Relaxed surfaces of ZrVSi (P4/nmm)

Miller indices refer to the conventional cell with roughly a = 3.7 Å, c = 7.2 Å. A slab's termination, or an adsorbate's site, needn't be the most stable one. Unless it was free, the lattice is the bulk crystal's, which may come from another functional.

A (001) slab (4 Si, 4 V and 4 Zr atoms), relaxed in r2SCAN:
12
Lattice="3.6783 0 0 0 3.6783 0 0 0 27.4278" pbc="T T F"
Zr 2.759 2.759 7.671
Si 0.92 0.92 8.363
V 2.759 0.92 10.08
V 0.92 2.759 10.08
Si 2.759 2.759 11.85
Zr 0.92 0.92 12.703
Zr 2.759 2.759 14.725
Si 0.92 0.92 15.578
V 2.759 0.92 17.348
V 0.92 2.759 17.348
Si 2.759 2.759 19.065
Zr 0.92 0.92 19.757
